Relaxed surfaces of AlCoIr6 (P4/mmm)

Miller indices refer to the conventional cell with roughly a = 3.8 Å, c = 7.6 Å. A slab's termination, or an adsorbate's site, needn't be the most stable one. Unless it was free, the lattice is the bulk crystal's, which may come from another functional.

A (112) slab with H added as an adsorbate (4 Al, 4 Co, 1 H and 24 Ir atoms, net moment 10 μB), relaxed in RPBE with the first 16 atoms held:
33
Lattice="5.4382 0 0 0 9.4335 0 0 0 21.0269" pbc="T T F"
Ir 0 1.567 5.991
Co 2.719 1.592 6.04
Ir 1.4 3.908 5.964
Ir 4.038 3.908 5.964
Al 0 6.31 5.967
Ir 2.719 6.284 5.965
Ir 1.364 8.706 5.983
Ir 4.075 8.706 5.983
Co 0 0.002 8.129
Al 2.719 4.728 8.143
Ir 2.719 0.016 8.179
Ir 1.357 2.348 8.165
Ir 4.081 2.348 8.165
Ir 0 4.732 8.164
Ir 1.356 7.119 8.181
Ir 4.082 7.119 8.181
Ir 1.361 0.778 10.35
Ir 4.077 0.778 10.35
Al 0 3.166 10.38
Ir 2.719 3.161 10.357
Ir 1.363 5.548 10.356
Ir 4.075 5.548 10.356
Ir 0 7.883 10.352
Co 2.719 7.891 10.377
Al 2.719 1.588 12.548
Co 0 6.289 12.483
Ir 2.719 6.312 12.529
Ir 0 1.651 12.603
Ir 1.323 3.987 12.555
Ir 4.115 3.987 12.555
Ir 1.389 8.601 12.561
Ir 4.049 8.601 12.561
H 0 9.4 13.516

A (112) slab with H added as an adsorbate (4 Al, 4 Co, 1 H and 24 Ir atoms, net moment 10 μB), relaxed in RPBE with the first 16 atoms held:
33
Lattice="5.4382 0 0 0 9.4335 0 0 0 21.0269" pbc="T T F"
Ir 0 1.567 5.991
Co 2.719 1.592 6.04
Ir 1.4 3.908 5.964
Ir 4.038 3.908 5.964
Al 0 6.31 5.967
Ir 2.719 6.284 5.965
Ir 1.364 8.706 5.983
Ir 4.075 8.706 5.983
Co 0 0.002 8.129
Al 2.719 4.728 8.143
Ir 2.719 0.016 8.179
Ir 1.357 2.348 8.165
Ir 4.081 2.348 8.165
Ir 0 4.732 8.164
Ir 1.356 7.119 8.181
Ir 4.082 7.119 8.181
Ir 1.365 0.781 10.344
Ir 4.074 0.781 10.344
Al 0 3.167 10.385
Ir 2.719 3.167 10.357
Ir 1.36 5.553 10.36
Ir 4.079 5.553 10.36
Ir 0 7.893 10.353
Co 2.719 7.889 10.375
Ir 0 1.628 12.543
Co 0 6.291 12.486
Ir 2.719 6.297 12.52
Al 2.719 1.607 12.556
Ir 1.318 3.99 12.563
Ir 4.121 3.99 12.563
Ir 1.401 8.626 12.579
Ir 4.038 8.626 12.579
H 0 8.403 13.661

A (112) slab with H added as an adsorbate (4 Al, 4 Co, 1 H and 24 Ir atoms, net moment 9.9 μB), relaxed in RPBE with the first 16 atoms held:
33
Lattice="5.4382 0 0 0 9.4335 0 0 0 21.0269" pbc="T T F"
Ir 0 1.567 5.991
Co 2.719 1.592 6.04
Ir 1.4 3.908 5.964
Ir 4.038 3.908 5.964
Al 0 6.31 5.967
Ir 2.719 6.284 5.965
Ir 1.364 8.706 5.983
Ir 4.075 8.706 5.983
Co 0 0.002 8.129
Al 2.719 4.728 8.143
Ir 2.719 0.016 8.179
Ir 1.357 2.348 8.165
Ir 4.081 2.348 8.165
Ir 0 4.732 8.164
Ir 1.356 7.119 8.181
Ir 4.082 7.119 8.181
Ir 1.361 0.778 10.344
Ir 4.076 0.778 10.344
Ir 5.437 7.881 10.343
Al 0 3.163 10.435
Ir 2.718 3.167 10.362
Ir 1.36 5.547 10.355
Ir 4.077 5.547 10.355
Co 2.718 7.892 10.396
Ir 2.718 6.325 12.522
Co 5.437 6.328 12.479
Ir 1.36 8.625 12.535
Ir 4.076 8.625 12.535
Al 2.718 1.6 12.552
Ir 5.437 1.566 12.623
Ir 1.352 4.007 12.602
Ir 4.084 4.006 12.602
H 5.438 3.152 13.607

A (112) slab with OH added as an adsorbate (4 Al, 4 Co, 1 H, 24 Ir and 1 O atoms, net moment 10.3 μB), relaxed in RPBE with the first 16 atoms held:
34
Lattice="5.4382 0 0 0 9.4335 0 0 0 21.0269" pbc="T T F"
Ir 0 1.567 5.991
Co 2.719 1.592 6.04
Ir 1.4 3.908 5.964
Ir 4.038 3.908 5.964
Al 0 6.31 5.967
Ir 2.719 6.284 5.965
Ir 1.364 8.706 5.983
Ir 4.075 8.706 5.983
Co 0 0.002 8.129
Al 2.719 4.728 8.143
Ir 2.719 0.016 8.179
Ir 1.357 2.348 8.165
Ir 4.081 2.348 8.165
Ir 0 4.732 8.164
Ir 1.356 7.119 8.181
Ir 4.082 7.119 8.181
Ir 4.082 0.772 10.334
Ir 4.072 5.556 10.35
Ir 0.01 7.879 10.333
Ir 1.383 0.787 10.361
Ir 2.721 3.15 10.388
Al 0.019 3.181 10.368
Ir 1.36 5.53 10.399
Co 2.72 7.898 10.384
Ir 5.316 1.636 12.5
Ir 4.163 4.047 12.516
Co 0.013 6.32 12.488
Ir 2.732 6.366 12.536
Ir 1.349 8.635 12.531
Ir 4.095 8.612 12.536
Ir 1.369 3.988 12.593
Al 2.693 1.515 12.774
O 2.08 2.38 14.286
H 2.713 2.859 14.851

A (112) slab with OH added as an adsorbate (4 Al, 4 Co, 1 H, 24 Ir and 1 O atoms, net moment 10.5 μB), relaxed in RPBE with the first 16 atoms held:
34
Lattice="5.4382 0 0 0 9.4335 0 0 0 21.0269" pbc="T T F"
Ir 0 1.567 5.991
Co 2.719 1.592 6.04
Ir 1.4 3.908 5.964
Ir 4.038 3.908 5.964
Al 0 6.31 5.967
Ir 2.719 6.284 5.965
Ir 1.364 8.706 5.983
Ir 4.075 8.706 5.983
Co 0 0.002 8.129
Al 2.719 4.728 8.143
Ir 2.719 0.016 8.179
Ir 1.357 2.348 8.165
Ir 4.081 2.348 8.165
Ir 0 4.732 8.164
Ir 1.356 7.119 8.181
Ir 4.082 7.119 8.181
Ir 5.437 7.884 10.335
Ir 1.376 0.784 10.357
Ir 4.064 0.784 10.357
Ir 2.718 3.146 10.38
Al 0 3.172 10.367
Ir 1.364 5.55 10.359
Ir 4.073 5.552 10.355
Co 2.72 7.901 10.382
Ir 5.429 1.628 12.516
Ir 1.323 4.004 12.539
Ir 4.119 4.004 12.534
Co 0 6.316 12.482
Ir 2.72 6.347 12.532
Ir 1.353 8.631 12.519
Ir 4.088 8.628 12.523
Al 2.72 1.566 13.01
O 2.711 1.773 14.762
H 2.079 1.308 15.329

A (112) slab (4 Al, 4 Co and 24 Ir atoms, net moment 10.2 μB), relaxed in RPBE with the first 16 atoms held:
32
Lattice="5.4382 0 0 0 9.4335 0 0 0 21.0269" pbc="T T F"
Ir 0 1.567 5.991
Co 2.719 1.592 6.04
Ir 1.4 3.908 5.964
Ir 4.038 3.908 5.964
Al 0 6.31 5.967
Ir 2.719 6.284 5.965
Ir 1.364 8.706 5.983
Ir 4.075 8.706 5.983
Co 0 0.002 8.129
Al 2.719 4.728 8.143
Ir 2.719 0.016 8.179
Ir 1.357 2.348 8.165
Ir 4.081 2.348 8.165
Ir 0 4.732 8.164
Ir 1.356 7.119 8.181
Ir 4.082 7.119 8.181
Ir 1.363 0.778 10.348
Ir 4.075 0.778 10.348
Ir 0 7.881 10.349
Al 0 3.166 10.388
Ir 2.719 3.162 10.363
Ir 1.362 5.549 10.363
Ir 4.076 5.549 10.363
Co 2.719 7.892 10.402
Co 0 6.306 12.489
Ir 2.719 6.334 12.536
Ir 1.359 8.629 12.544
Ir 4.08 8.629 12.544
Ir 0 1.613 12.566
Al 2.719 1.588 12.56
Ir 1.323 3.986 12.564
Ir 4.115 3.986 12.565
